Relaxed crystal structures

PrOI (P4/nmm), relaxed in optB86b-vdW:
{"group": "P4/nmm", "origin": 2, "cell": {"a": 4.102, "c": 9.172}, "sites": [["Pr", "2c", 0.25, 0.25, 0.1288], ["O", "2a", 0.75, 0.25, 0], ["I", "2c", 0.25, 0.25, 0.6668]]}

BiOBr (P4/nmm), relaxed in optB86b-vdW:
{"group": "P4/nmm", "origin": 2, "cell": {"a": 3.94, "c": 8.178}, "sites": [["Bi", "2c", 0.25, 0.25, 0.154], ["O", "2a", 0.75, 0.25, 0], ["Br", "2c", 0.25, 0.25, 0.6562]]}

HfO2 (P4/nmm), relaxed in optB86b-vdW:
{"group": "P4/nmm", "origin": 2, "cell": {"a": 3.385, "c": 5.366}, "sites": [["Hf", "2c", 0.25, 0.25, 0.2363], ["O", "2a", 0.75, 0.25, 0], ["O", "2c", 0.25, 0.25, 0.6235]]}

LuAuO (P4/nmm), relaxed in optB86b-vdW:
{"group": "P4/nmm", "origin": 2, "cell": {"a": 3.793, "c": 6.972}, "sites": [["Lu", "2c", 0.25, 0.25, 0.1562], ["O", "2a", 0.75, 0.25, 0], ["Au", "2c", 0.25, 0.25, 0.5828]]}
